Relaxed structures: amorphous SiO2/HfO2 with an oxide layer of 75% Ra and 25% Po

Each slab has the added oxide between SiO2 below and HfO2 above. Learned potentials melted, quenched and relaxed it. DFT then relaxed only its middle, for up to 12 steps.

A slab (Hf24O106Po2Ra6Si24), relaxed in r2SCAN:
162
Lattice="10.5 0 0 0 10.5 0 0 0 30" pbc="T T F"
O 1.223 1.496 5.325
O 0.797 4.043 5.318
O 8.543 4.627 5.294
O 10.306 6.548 5.316
O 3.434 2.932 5.609
O 5.775 4.204 5.555
O 0.224 9.252 5.654
Si 10.056 5 5.798
Si 1.808 2.898 5.934
Si 1.114 0.074 6.106
Si 7.151 4.893 6.118
O 6.842 6.506 6.15
O 2.092 7.518 6.146
Si 0.482 7.724 6.198
O 2.669 10.062 6.16
Si 4.738 3.371 6.512
O 4.549 8.046 6.456
Si 3.081 8.616 6.794
Si 5.918 7.465 7.087
O 5.706 2.26 7.282
O 10.038 4.964 7.429
O 0.391 0.531 7.474
O 1.788 3.089 7.571
O 7.397 4.171 7.565
O 6.677 8.809 7.569
O 8.363 1.619 7.659
O 4.088 4.281 7.708
O 0.072 7.45 7.774
Si 7.131 2.637 8.049
Si 9.507 0.617 8.282
Si 2.647 4.184 8.444
O 1.87 5.605 8.433
O 5.611 6.534 8.379
O 2.691 8.867 8.359
O 8.942 9.605 8.386
Si 0.286 5.98 8.454
Si 7.537 9.067 8.914
O 8.03 7.672 9.596
O 6.949 2.832 9.664
O 1.818 0.326 9.775
O 9.891 1.199 9.77
Si 2.855 9.626 9.75
O 10.329 6.291 9.942
Si 5.096 6.441 9.929
O 4.368 10.147 9.935
O 2.467 3.603 9.963
O 6.891 10.029 10.039
O 8.148 5.164 10.146
O 3.52 6.413 10.367
Si 8.834 6.586 10.475
Si 6.991 4.168 10.606
O 5.642 5.06 10.589
O 5.603 7.837 10.581
Si 0.601 0.677 10.749
Si 5.56 9.451 10.776
O 2.47 8.709 11.02
Si 1.717 3.47 11.424
O 0.137 4.091 11.473
Si 2.842 7.247 11.608
O 1.171 1.88 11.682
O 10.449 10.053 11.71
O 8.915 7.003 12.036
O 7.427 3.727 12.124
O 1.454 6.762 12.273
O 5.445 9.679 12.35
Po 9.329 2.788 12.362
O 2.623 3.963 12.594
O 3.958 7.41 12.789
Po 10.466 8.302 12.931
Si 4.945 8.559 13.48
O 9.549 3.432 14.145
O 6.102 7.907 14.287
O 1.495 8.517 14.395
O 3.972 9.502 14.421
Ra 7.385 5.702 14.535
Ra 2.153 5.429 14.621
O 9.05 8.208 14.656
Si 2.747 8.887 15.319
O 3.226 7.554 16.047
Si 9.263 8.838 16.133
O 9.889 10.378 16.111
O 7.073 3.811 16.288
O 10.404 5.181 16.251
O 2.478 10.072 16.397
O 4.494 5.164 16.487
Ra 5.61 10.457 16.627
Ra 9.197 2.743 16.937
O 0.02 8.068 16.881
O 8.093 8.861 17.251
O 4.725 2.263 17.39
Hf 0.813 10.007 17.47
Ra 2.417 3.056 17.614
Hf 4 6.579 17.704
Hf 5.834 3.851 17.751
Hf 0.051 6.166 17.872
O 5.202 8.208 17.918
O 1.967 6.442 18.177
O 0.606 1.177 18.419
O 6.424 5.635 18.753
O 0.095 4.384 18.924
O 3.967 4.651 18.921
O 7.219 2.798 19.016
O 0.003 9.37 19.223
O 3.739 10.28 19.219
O 9.099 6.911 19.297
O 6.962 10.414 19.259
Hf 8.396 8.916 19.389
Hf 5.051 8.861 19.788
O 3.92 7.2 20.052
Hf 7.386 5.948 20.395
O 6.91 7.909 20.361
Hf 0.247 0.576 20.513
Hf 7.026 1.541 20.498
O 9.372 2.08 20.622
O 1.741 2.161 20.572
O 5.139 2.2 20.676
Hf 0.13 3.695 20.734
Hf 3.857 5.312 20.702
Hf 3.586 1.018 20.794
Ra 1.145 7.553 20.825
O 9.056 9.929 21.137
O 1.915 4.847 21.237
O 8.988 4.822 21.223
O 5.698 4.981 21.274
O 1.911 10.123 21.284
O 5.261 10.171 21.323
O 3.715 0.95 22.889
O 0.209 0.954 22.894
O 7.22 0.95 22.889
O 0.219 6.206 22.903
O 3.725 6.205 22.894
O 7.219 6.203 22.898
O 0.216 3.679 23.092
O 3.719 3.677 23.079
O 7.219 3.675 23.088
O 0.214 8.925 23.095
O 3.715 8.925 23.088
O 7.219 8.922 23.09
Hf 1.97 4.795 23.378
Hf 5.469 4.794 23.377
Hf 8.966 4.795 23.384
Hf 1.965 10.042 23.377
Hf 5.467 10.039 23.371
Hf 8.965 10.042 23.378
Hf 0.215 2.207 24.478
Hf 3.717 2.207 24.47
Hf 7.216 2.203 24.475
Hf 0.216 7.458 24.488
Hf 3.718 7.456 24.481
Hf 7.217 7.455 24.484
O 1.965 0.915 24.845
O 5.468 0.911 24.84
O 8.963 0.912 24.851
O 1.97 3.355 24.9
O 5.464 3.353 24.901
O 8.964 3.354 24.908
O 1.975 6.164 24.853
O 5.468 6.161 24.854
O 8.966 6.163 24.86
O 1.966 8.607 24.908
O 5.466 8.604 24.904
O 8.964 8.606 24.912

A slab (Hf24O106Po2Ra6Si24), relaxed in r2SCAN:
162
Lattice="10.5 0 0 0 10.5 0 0 0 30" pbc="T T F"
O 4.267 8.167 5.323
O 5.078 5.465 5.377
O 4.216 2.88 5.452
O 3.462 0.288 5.566
O 1.594 2.156 5.846
O 9.48 2.924 5.764
O 6.843 3.628 5.816
Si 5.203 6.975 6.003
O 1.657 8.867 5.962
Si 3.172 1.799 6.123
Si 5.261 3.991 6.077
O 6.788 7.422 6.105
Si 3.259 9.254 6.074
O 10.28 0.239 6.199
O 8.656 5.58 6.286
O 9.494 8.159 6.335
Si 0.085 1.847 6.395
Si 8.335 3.964 6.39
Si 0.212 9.227 6.686
Si 8.275 7.118 6.767
O 4.516 6.729 7.442
O 3.715 9.208 7.644
O 3.427 1.845 7.734
O 4.916 3.97 7.689
O 0.013 2.103 7.996
O 8.313 3.641 7.971
O 0.502 9.185 8.304
O 8.092 7.309 8.387
Si 3.869 7.798 8.442
Si 4.4 2.756 8.662
Si 9.313 2.744 8.864
O 2.362 7.375 8.87
O 5.733 1.923 9.057
O 6.598 9.444 9.248
Si 7.793 8.419 9.596
O 8.306 1.709 9.65
O 4.689 8.099 9.785
Si 0.206 9.355 9.857
O 10.182 3.463 9.979
O 4.171 3.667 9.999
O 9.101 9.297 10.007
O 0.475 5.822 10.136
O 3.913 0.006 10.184
Po 6.322 4.854 10.175
O 1.06 0.161 10.31
Si 6.778 1.721 10.263
Si 1.671 6.908 10.304
Si 5.344 9.636 10.401
O 8.354 5.197 10.624
Si 9.903 4.822 10.824
O 0.848 8.214 10.781
O 7.322 7.562 10.896
Si 2.555 0.327 11.003
O 6.249 0.48 11.097
O 6.662 3.119 11.19
O 2.679 6.443 11.478
O 2.394 1.814 11.565
O 5.62 5.877 11.788
O 5.42 8.893 11.961
Si 6.197 7.428 12.086
O 10.286 4.299 12.322
O 2.694 9.756 12.254
Po 0.283 2.203 12.431
Ra 4.062 3.299 12.879
Si 2.757 6.658 13.137
O 0.27 10.016 13.186
Si 1.668 9.237 13.424
O 1.456 7.649 13.474
O 6.765 7.405 13.574
O 4.016 7.554 13.588
O 9.155 1.427 13.65
O 4.836 0.985 14.041
O 1.324 2.545 14.024
O 2.581 5.311 13.954
O 8.175 9.502 14.037
Hf 4.53 9.622 14.005
Si 9.517 10.415 14.185
O 9.323 7.066 14.295
Si 8.036 7.9 14.499
O 2.539 9.712 14.721
Ra 10.354 4.905 15.094
O 9.952 10.388 15.716
O 5.291 9.318 15.853
O 7.442 7.88 16.032
Ra 7.565 1.102 16.292
Ra 1.507 1.244 16.421
Ra 2.322 7.525 16.53
Si 5.999 8.111 16.724
O 9.752 2.883 16.85
O 5.002 6.871 16.893
O 0.194 6.347 17.222
Ra 4.614 3.216 18.021
O 6.221 8.595 18.31
O 6.067 1.067 18.475
O 1.112 9.104 18.504
O 3.327 0.958 18.624
O 3.229 5.384 18.603
O 8.593 4.867 18.743
O 6.001 5.106 18.72
O 8.669 1.183 18.758
Hf 9.716 3.089 18.791
O 3.648 8.439 18.804
O 9.018 8.366 18.943
Hf 9.938 6.43 18.961
Hf 4.796 6.648 19.026
O 0.679 1.59 19.087
Hf 4.828 10.118 19.121
Hf 10.086 10.167 19.308
O 0.584 4.436 19.384
O 0.999 6.835 20.21
Hf 2.143 8.501 20.247
Hf 2.244 1.284 20.311
Hf 7.261 1.393 20.285
O 6.191 3.071 20.332
Hf 7.245 4.858 20.286
Hf 2.209 5.076 20.296
Hf 7.502 8.36 20.338
O 6.192 6.827 20.495
O 3.035 3.16 20.608
O 6.208 10.049 20.564
O 8.71 3.058 20.709
O 8.681 6.583 20.795
O 3.499 6.706 20.789
O 0.948 10.136 20.791
O 8.723 10.128 20.831
O 3.532 10.164 20.787
O 2.29 1.398 22.436
O 7.54 1.395 22.436
O 2.29 4.896 22.437
O 7.537 4.897 22.438
O 2.29 8.397 22.435
O 7.54 8.393 22.435
O 4.818 1.397 22.637
O 10.07 1.394 22.636
O 4.818 4.899 22.636
O 10.068 4.891 22.637
O 4.819 8.397 22.634
O 10.068 8.394 22.633
Hf 3.707 3.148 22.92
Hf 8.957 3.142 22.922
Hf 3.706 6.649 22.921
Hf 8.957 6.643 22.92
Hf 3.707 10.146 22.921
Hf 8.958 10.145 22.92
Hf 1.046 1.392 24.023
Hf 6.293 1.395 24.023
Hf 1.044 4.891 24.023
Hf 6.292 4.897 24.024
Hf 1.043 8.393 24.022
Hf 6.295 8.395 24.022
O 2.341 3.144 24.393
O 5.147 3.149 24.449
O 7.588 3.144 24.392
O 10.4 3.142 24.448
O 2.341 6.647 24.394
O 5.15 6.649 24.447
O 7.592 6.648 24.395
O 10.401 6.643 24.445
O 2.341 10.144 24.393
O 5.149 10.145 24.447
O 7.59 10.148 24.392
O 10.4 10.143 24.447

A slab (Hf24O106Po2Ra6Si24), relaxed in r2SCAN:
162
Lattice="10.5 0 0 0 10.5 0 0 0 30" pbc="T T F"
O 6.141 0.869 5.347
O 5.346 5.989 5.525
O 4.824 8.987 5.468
O 8.602 1.873 5.634
O 6.362 3.542 5.574
O 3.577 0.885 5.967
Si 7.016 2.098 5.974
Si 4.957 0.007 6.075
O 0.947 1.643 6.108
O 10.083 3.88 6.097
Si 5.143 7.518 6.135
O 1.465 5.712 6.201
O 9.335 6.486 6.158
Si 9.977 2.309 6.443
Si 5.979 4.816 6.503
O 6.708 7.78 6.615
Si 10.425 5.354 6.653
Si 2.174 0.802 6.788
O 1.809 9.721 6.76
Si 7.979 6.825 7.033
O 3.753 7.246 6.998
O 7.331 5.355 7.223
Si 2.366 6.455 7.352
O 6.782 2.084 7.587
O 5.356 10.391 7.673
O 5.014 4.557 7.784
O 1.222 7.476 7.897
O 9.706 1.882 7.989
Si 1.21 9.049 8.107
O 10.347 5.186 8.269
Si 6.513 0.741 8.444
O 2.41 1.189 8.384
O 8.545 7.534 8.353
O 10.334 9.829 8.382
O 2.702 5.34 8.479
O 7.905 10.429 8.462
Si 9.359 0.531 8.823
Si 4.13 4.897 9.1
O 3.936 3.264 9.488
O 2.123 9.442 9.473
Si 2.344 0.542 9.85
Si 9.937 4.82 9.785
O 6.026 1.337 9.862
Si 8.953 7.532 9.955
O 0.327 3.541 10.194
O 9.302 1.187 10.311
O 10.178 6.372 10.328
Si 4.702 2.158 10.382
O 8.459 4.533 10.449
O 4.637 5.498 10.495
O 3.725 0.868 10.625
O 7.614 6.936 10.697
O 9.468 8.804 10.717
O 1.245 1.171 10.827
Si 10.45 2.146 10.989
Si 7.868 5.595 11.603
O 5.114 3.013 11.689
Si 4.993 4.637 11.899
O 5.249 8.037 12.088
Po 3.442 8.673 12.144
O 6.481 5.107 12.285
O 10.071 2.595 12.449
Po 0.675 6.969 12.622
Ra 7.657 9.457 12.645
O 8.838 5.948 12.834
O 3.85 4.891 12.981
O 1.324 5.271 13.541
O 8.445 1.055 13.872
Si 9.308 2.381 13.904
O 0.804 8.519 14.001
Si 2.717 4.6 14.161
O 3.44 8.758 14.205
O 2.56 2.955 14.332
O 8.562 3.727 14.426
O 1.925 0.356 14.515
O 7.71 7.796 14.762
O 0.126 2.233 14.938
Hf 7.971 5.815 14.942
Si 2.022 9.272 14.905
Si 1.675 1.829 15.196
O 3.139 5.211 15.542
O 6.301 5.46 15.773
Ra 5.398 8.295 16.281
Ra 4.942 3.217 16.432
O 1.917 8.83 16.401
O 9.109 5.962 16.557
Ra 9.544 8.807 16.571
O 2.106 1.783 16.745
Ra 9.207 3.244 17.03
O 5.501 0.406 17.173
O 9.332 0.725 17.297
Ra 2.177 6.21 17.849
O 4.366 4.707 18.604
O 0.123 4.778 18.689
O 4.465 7.479 18.681
O 10.429 7.543 18.711
Hf 2.172 1.119 18.832
O 4.046 2.128 18.792
O 7.422 4.735 18.788
O 7.397 7.303 18.805
O 7.527 9.997 18.807
O 7.428 2.04 18.938
O 0.337 2.2 18.926
Hf 5.732 0.75 19.126
Hf 9.089 6.013 19.143
Hf 9.231 0.752 19.323
Hf 5.789 5.948 19.267
O 3.482 10.137 19.283
O 0.705 10.201 19.279
Hf 3.957 3.502 20.34
Hf 4.031 8.551 20.331
Hf 0.475 3.606 20.393
O 2.238 4.561 20.399
Hf 0.322 8.558 20.378
Hf 7.429 8.648 20.373
Hf 7.426 3.417 20.453
O 5.715 9.776 20.538
O 2.219 2.014 20.734
O 9.14 4.618 20.692
O 2.176 7.73 20.732
O 9.138 9.767 20.711
O 5.709 4.607 20.781
O 5.675 2.063 20.855
O 9.148 2.082 20.9
O 9.14 7.248 20.862
O 5.727 7.264 20.894
O 0.431 3.225 22.525
O 3.925 3.228 22.523
O 7.433 3.224 22.522
O 0.43 8.474 22.52
O 3.925 8.477 22.52
O 7.433 8.475 22.518
O 0.434 0.698 22.715
O 3.933 0.702 22.714
O 7.434 0.7 22.716
O 0.435 5.947 22.716
O 7.435 5.949 22.71
O 3.932 5.951 22.715
Hf 2.183 1.819 23.008
Hf 5.684 1.817 23.006
Hf 9.185 1.816 23.008
Hf 2.183 7.068 23.006
Hf 5.685 7.066 23.001
Hf 9.185 7.066 23.003
Hf 0.434 4.481 24.109
Hf 3.933 4.484 24.107
Hf 7.435 4.483 24.103
Hf 0.433 9.73 24.105
Hf 3.932 9.733 24.104
Hf 7.434 9.729 24.103
O 2.184 0.383 24.534
O 5.683 0.381 24.533
O 9.184 0.379 24.535
O 2.182 3.191 24.48
O 5.682 3.192 24.474
O 9.184 3.189 24.478
O 2.186 5.634 24.536
O 5.686 5.632 24.53
O 9.182 5.632 24.532
O 2.181 8.441 24.476
O 5.683 8.44 24.469
O 9.182 8.438 24.473

A slab (Hf24O106Po2Ra6Si24), relaxed in r2SCAN:
162
Lattice="10.5 0 0 0 10.5 0 0 0 30" pbc="T T F"
O 1.266 4.502 5.291
O 0.423 7.21 5.399
O 9.204 5.132 5.468
O 2.024 1.841 5.616
O 6.231 4.824 5.655
O 7.524 7.031 5.724
O 1.295 9.807 5.684
O 9.134 9.117 5.839
O 6.347 9.361 5.805
Si 0.225 5.643 5.855
O 3.734 3.728 6
Si 2.143 3.384 6.12
Si 7.704 5.474 6.062
Si 0.193 8.676 6.124
O 3.873 10.435 6.208
Si 2.305 0.413 6.349
Si 7.675 8.526 6.286
Si 4.957 4.532 6.684
Si 5.14 9.681 6.881
O 4.251 5.845 7.322
O 0.579 5.734 7.449
O 7.866 5.01 7.611
O 4.654 8.32 7.62
O 1.551 3.405 7.661
O 0.396 8.59 7.716
O 2.048 0.667 7.933
O 5.615 3.677 7.901
O 7.579 8.41 7.911
O 5.914 10.472 8.082
O 7.849 2.363 8.35
Si 7.139 3.821 8.43
Si 4.088 7.032 8.41
Si 1.022 4.642 8.573
O 2.556 7.418 8.76
Si 7.001 9.549 8.906
Si 1.189 8.236 9.064
O 10.469 1.395 9.19
O 8.326 10.459 9.172
Si 1.424 0.689 9.412
Si 8.84 1.459 9.354
O 10.185 4.649 9.544
O 2.163 4.867 9.746
O 4.944 6.714 9.717
O 7.004 4.405 9.88
O 0.115 7.286 9.913
O 1.362 9.602 9.915
O 6.432 9.097 10.343
O 2.431 1.393 10.458
Si 10.076 5.904 10.596
O 8.695 2.037 10.851
Si 4.858 6.752 11.332
Si 7.259 4.87 11.35
Si 2.176 5.133 11.37
O 8.64 5.787 11.361
O 6.485 0.847 11.593
O 3.342 6.213 11.661
O 4.253 10.288 11.658
O 0.692 5.736 11.795
Si 5.854 9.727 11.816
Si 3.225 1.023 11.876
O 6.053 5.792 11.874
Si 7.564 1.927 12.001
O 4.987 8.108 12.129
O 7.147 3.525 12.221
O 4.169 2.247 12.427
O 2.345 3.933 12.381
O 2.101 0.675 12.97
Ra 2.186 8.504 13.061
O 6.79 9.449 13.181
Si 3.456 3.319 13.408
O 8.189 1.697 13.468
O 10.137 3.682 13.764
O 4.431 4.442 14.042
Po 7.325 7.441 14.005
O 9.348 7.681 14.031
Hf 10.213 5.679 14.34
Si 9.328 2.456 14.399
O 1.485 6.466 14.581
O 2.74 2.669 14.691
O 10.135 1.123 14.823
O 8.142 5.51 14.752
Po 6.336 3.699 14.869
Hf 1.581 1.071 15.144
O 2.19 9.777 15.402
O 5.674 2.034 15.677
O 8.426 2.933 15.691
O 6.772 8.005 15.86
Ra 7.625 0.136 16.045
O 10.359 5.19 16.255
Ra 2.626 4.706 16.378
O 6.378 4.824 16.578
O 1.347 1.721 17.018
Hf 8.537 4.733 16.976
Ra 1.366 8.067 17.082
O 4.115 7.106 17.573
Hf 6.27 6.925 17.71
Ra 4.132 1.338 17.815
O 8.268 6.454 17.84
O 9.278 0.778 18.55
O 8.655 3.64 18.607
O 2.089 10.156 18.641
O 6.25 0.168 18.696
O 2.317 5.077 18.883
Hf 0.775 1.213 19.028
O 5.58 5.627 19.085
O 5.923 2.761 19.179
O 6.676 8.154 19.171
Hf 7.59 1.49 19.484
O 2.526 2.308 19.541
Hf 3.649 6.514 19.462
O 1.85 7.651 19.681
O 0.233 2.777 20.282
Ra 9.278 8.017 20.27
Hf 5.781 9.517 20.381
Hf 2.02 3.932 20.471
Hf 9.245 4.097 20.526
Hf 6.015 4.221 20.462
O 4.249 8.117 20.508
Hf 2.46 9.384 20.47
O 0.736 10.484 20.832
O 7.488 0.038 20.949
O 4.116 0.122 20.872
O 3.992 4.981 20.942
O 0.403 5.293 20.95
O 7.662 5.444 20.927
O 7.706 2.831 20.972
O 2.32 4.08 22.602
O 5.824 4.072 22.605
O 9.32 4.075 22.602
O 2.315 9.326 22.602
O 5.821 9.323 22.607
O 9.312 9.326 22.605
O 5.821 1.347 22.81
O 2.321 1.35 22.803
O 9.318 1.351 22.806
O 2.318 6.603 22.788
O 5.817 6.596 22.795
O 9.316 6.6 22.792
Hf 0.567 0.236 23.091
Hf 4.068 0.236 23.098
Hf 7.569 0.233 23.099
Hf 0.567 5.485 23.08
Hf 4.066 5.483 23.085
Hf 7.567 5.481 23.085
Hf 2.321 2.822 24.188
Hf 5.822 2.818 24.192
Hf 9.322 2.821 24.19
Hf 2.317 8.066 24.181
Hf 5.819 8.064 24.186
Hf 9.316 8.065 24.184
O 0.571 1.67 24.619
O 4.07 1.67 24.624
O 7.572 1.668 24.627
O 0.569 4.111 24.553
O 4.068 4.109 24.557
O 7.572 4.109 24.56
O 0.568 6.915 24.608
O 4.065 6.914 24.611
O 7.567 6.912 24.612
O 0.563 9.355 24.556
O 4.063 9.354 24.56
O 7.566 9.353 24.565

A slab (Hf24O106Po2Ra6Si24), relaxed in r2SCAN:
162
Lattice="10.5 0 0 0 10.5 0 0 0 30" pbc="T T F"
O 4.432 2.27 5.199
O 1.666 3.479 5.316
O 6.175 0.134 5.484
O 9.395 3.806 5.543
O 7.003 2.709 5.617
Si 5.783 1.675 5.926
Si 3.135 2.977 5.932
O 8.606 9.774 5.867
O 6.801 7.912 6.141
O 7.207 5.324 6.159
O 0.163 8.031 6.19
Si 0.353 3.848 6.267
Si 7.929 3.869 6.269
Si 7.053 9.508 6.31
O 0.58 0.2 6.424
O 3.737 4.37 6.497
O 2.503 6.864 6.643
Si 10.016 9.482 6.607
O 2.725 1.775 6.937
O 0.433 5.36 6.884
Si 6.63 6.561 7.046
Si 0.928 6.899 7.097
Si 3.577 5.791 7.243
O 5.041 6.431 7.334
Si 1.262 1.297 7.427
O 0.365 2.667 7.414
O 5.627 1.62 7.56
O 8.175 3.65 7.856
O 6.676 9.743 7.883
O 9.646 9.429 8.175
O 7.392 6.573 8.49
Si 6.426 0.661 8.618
O 2.892 5.455 8.674
O 0.65 7.372 8.652
O 1.536 0.612 8.855
O 7.923 1.244 8.881
Si 8.15 2.795 9.219
Si 10.246 8.528 9.368
O 0.988 4.443 9.855
O 5.552 0.592 9.963
O 9.535 2.766 10.022
Si 8.094 6.566 9.958
O 9.032 7.842 10.134
Si 2.364 5.2 10.159
O 6.99 3.301 10.288
O 9.005 5.259 10.256
O 3.016 9.456 10.261
Si 1.703 10.473 10.32
O 0.476 9.406 10.481
Si 10.129 4.142 10.595
O 3.334 4.248 11.046
O 2.033 6.5 11.097
O 7.086 6.723 11.201
O 4.921 7.935 11.356
Si 5.894 0.249 11.5
O 1.82 0.977 11.509
O 6.961 9.533 11.527
Si 3.748 9.001 11.598
Si 6.715 3.152 11.875
Si 6.449 7.995 11.996
O 10.406 3.912 12.177
O 6.421 1.58 12.255
O 4.525 10.298 12.292
O 5.523 4.077 12.426
Si 3.908 4.372 12.562
Si 2.315 6.79 12.683
O 2.761 8.396 12.765
O 7.948 3.498 12.869
O 3.67 5.924 13.056
Si 9.49 3.184 13.315
O 9.756 1.586 13.5
O 6.635 7.993 13.56
O 3.345 3.41 13.7
O 1.201 6.449 13.753
Ra 2.085 1.103 13.906
O 9.8 8.846 14.34
Po 8.614 10.399 14.339
Po 9.465 6.198 14.465
O 9.826 4.025 14.667
Ra 4.699 8.537 15.233
Ra 5.514 3.187 15.366
O 7.696 5.743 15.394
O 4.343 0.751 15.728
O 9.218 0.545 16.074
Ra 2.306 5.353 16.222
O 4.852 5.978 16.171
O 10.29 6.357 16.204
Hf 6.618 6.159 16.97
O 6.595 8.244 17.061
O 3.028 2.889 17.194
O 2.605 9.47 17.319
Hf 3.588 0.748 17.493
Ra 10.128 8.675 17.535
Ra 9.809 2.867 17.649
O 6.571 4.149 17.567
O 1.79 6.88 18.607
O 1.765 1.275 18.742
O 4.769 9.98 18.669
O 7.815 1.576 18.8
O 7.646 6.684 18.753
O 4.715 2.065 18.984
O 4.724 7.323 19.001
Hf 2.939 8.54 19.148
Hf 6.547 8.518 19.117
Hf 2.749 3.081 19.222
O 1.044 4.176 19.238
Hf 6.672 3.168 19.3
O 8.38 9.382 19.348
O 8.508 4.055 19.667
O 1.011 9.209 19.701
O 3.35 4.763 20.116
Hf 1.378 5.893 20.268
Hf 1.337 0.415 20.545
Hf 8.12 0.508 20.451
Hf 4.789 0.606 20.523
O 6.192 4.707 20.51
Hf 8.135 5.79 20.479
Hf 4.755 6.089 20.59
O 3.191 9.88 20.702
O 6.342 9.88 20.7
O 9.997 1.3 20.845
O 10.013 6.566 20.782
O 2.929 1.946 20.988
O 6.493 1.903 21.03
O 2.934 7.164 21.001
O 6.536 7.226 20.996
O 1.234 0.655 22.65
O 4.735 0.659 22.65
O 4.732 5.908 22.649
O 8.242 0.655 22.651
O 1.233 5.905 22.651
O 8.242 5.907 22.651
O 1.234 3.183 22.846
O 4.73 3.186 22.843
O 8.231 3.184 22.848
O 1.23 8.433 22.849
O 4.73 8.435 22.846
O 8.227 8.433 22.849
Hf 2.981 2.072 23.133
Hf 6.48 2.074 23.134
Hf 9.982 2.07 23.134
Hf 2.979 7.323 23.135
Hf 6.478 7.322 23.136
Hf 9.979 7.32 23.136
Hf 1.233 4.657 24.235
Hf 4.731 4.658 24.233
Hf 8.234 4.657 24.235
Hf 1.231 9.908 24.235
Hf 4.731 9.908 24.235
Hf 8.231 9.907 24.235
O 2.981 0.703 24.606
O 6.483 0.702 24.605
O 9.983 0.701 24.608
O 2.981 5.953 24.608
O 6.482 5.951 24.605
O 9.983 5.952 24.61
O 2.983 3.511 24.66
O 6.479 3.512 24.659
O 9.983 3.511 24.657
O 2.981 8.763 24.661
O 6.477 8.761 24.663
O 9.978 8.761 24.66

A slab (Hf24O106Po2Ra6Si24), relaxed in r2SCAN:
162
Lattice="10.5 0 0 0 10.5 0 0 0 30" pbc="T T F"
O 7.487 4.775 5.238
O 4.785 4.361 5.347
O 6.222 2.207 5.51
O 2.153 3.563 5.707
O 9.976 4.324 5.671
O 9.567 6.902 5.703
Si 6.265 3.812 5.796
O 1.538 8.068 5.923
O 0.274 1.742 5.997
Si 8.825 5.439 6.001
O 9.984 9.557 6.092
O 6.051 10.086 6.07
O 8.296 1.01 6.164
Si 0.625 3.317 6.241
Si 3.409 4.463 6.23
O 2.889 5.972 6.252
O 4.306 8.141 6.327
Si 10.488 8.053 6.441
Si 6.728 1.001 6.494
Si 9.77 0.587 6.585
Si 2.859 7.511 6.692
Si 5.507 8.925 7.073
O 6.395 3.799 7.417
O 8.242 5.737 7.487
O 6.797 7.999 7.511
O 0.604 3.731 7.796
O 3.838 4.085 7.764
O 6.477 1.127 8.122
O 0.049 7.833 8.093
O 9.853 0.628 8.191
Si 7.15 6.618 8.304
O 2.609 7.785 8.275
Si 5.287 4.387 8.426
O 4.895 9.647 8.392
O 5.663 5.964 8.492
Si 1.265 8.175 9.1
Si 5.949 0.121 9.281
Si 0.424 3.45 9.381
O 1.251 9.758 9.477
Si 0.125 0.436 9.594
O 0.791 1.916 9.844
O 9.362 3.71 9.849
O 7.721 6.828 9.761
O 5.348 3.744 9.875
O 1.404 4.536 10.076
O 7.073 9.778 10.106
O 5.351 1.143 10.396
O 1.104 7.201 10.365
O 9.575 10.479 10.729
Si 5.683 2.625 10.971
Si 1.701 5.84 11.007
Si 8.648 3.827 11.306
Si 8.203 9.78 11.349
O 7.246 2.973 11.416
O 3.254 6.027 11.373
Si 7.713 6.806 11.371
O 8.513 8.184 11.711
O 8.44 5.375 11.765
O 6.308 6.716 12.145
O 4.644 2.826 12.196
Po 4.32 7.719 12.159
O 9.772 3.262 12.379
O 0.815 5.54 12.372
O 1.972 3.233 12.566
O 2.371 8.658 12.585
O 7.855 0.04 12.685
O 2.767 0.863 12.745
Si 3.287 2.375 13.036
Si 0.624 4.022 12.964
Si 2.937 9.914 13.466
O 4.515 9.572 13.592
O 4.216 6.867 13.927
Ra 9.63 0.752 14.353
O 3.682 2.722 14.531
O 0.423 4.142 14.543
Ra 5.435 4.673 14.562
O 2.055 9.898 14.847
Ra 1.696 6.874 14.928
Po 8.923 4.969 15.642
O 8.421 3.07 15.748
Ra 5.383 8.781 16.018
O 8.096 9.346 16.312
O 3.689 5.491 16.444
Ra 2.073 3.184 16.527
O 7.269 5.589 16.734
O 0.149 8.545 16.7
O 10.465 5.373 16.88
Hf 1.881 9.876 16.905
O 3.442 0.603 17.142
O 0.432 0.821 17.099
O 2.865 8.015 17.247
Si 9.191 8.794 17.35
Ra 7.165 1.253 17.511
Hf 3.693 6.348 18.203
O 8.817 7.448 18.273
O 5.561 7.423 18.361
O 9.207 9.864 18.646
O 5.259 4.992 18.848
O 1.93 5.195 18.797
Hf 7.019 6 18.796
O 5.296 10.03 18.795
O 1.919 2.174 18.912
O 5.296 2.245 18.939
O 8.843 4.913 18.941
Hf 0.03 5.99 18.889
O 1.838 10.052 18.998
O 8.883 2.046 19.131
Hf 3.773 0.903 19.186
Hf 0.165 0.971 19.214
O 3.529 7.584 20.034
O 0.285 7.61 20.051
Hf 5.423 8.68 20.181
O 7.204 7.388 20.343
Hf 9.029 3.529 20.416
Hf 1.954 3.567 20.398
Hf 5.152 3.639 20.373
Hf 8.782 8.766 20.371
Hf 1.96 8.713 20.458
O 3.572 2.313 20.744
O 0.247 2.386 20.736
O 7.095 4.429 20.733
O 0.136 4.896 20.736
O 7.196 9.919 20.818
O 3.583 4.832 20.895
O 3.681 10.031 20.852
O 0.036 10.082 20.865
O 1.882 3.617 22.497
O 5.384 3.614 22.496
O 8.879 3.616 22.495
O 1.886 8.867 22.502
O 5.38 8.865 22.495
O 8.881 8.864 22.498
O 1.882 0.894 22.694
O 5.38 0.893 22.694
O 8.881 0.891 22.692
O 1.882 6.145 22.692
O 5.382 6.142 22.69
O 8.882 6.144 22.692
Hf 0.131 5.032 22.979
Hf 3.632 5.03 22.978
Hf 7.131 5.03 22.979
Hf 0.131 10.281 22.983
Hf 3.631 10.28 22.983
Hf 7.129 10.28 22.98
Hf 1.881 2.367 24.082
Hf 5.381 2.367 24.083
Hf 8.88 2.368 24.08
Hf 1.883 7.616 24.084
Hf 5.382 7.617 24.08
Hf 8.882 7.617 24.083
O 0.131 1.222 24.507
O 3.63 1.221 24.509
O 7.132 1.222 24.505
O 0.129 3.664 24.453
O 3.633 3.662 24.454
O 7.131 3.664 24.456
O 0.133 6.471 24.506
O 3.633 6.469 24.505
O 7.132 6.471 24.504
O 0.131 8.913 24.458
O 3.635 8.912 24.46
O 7.129 8.913 24.454
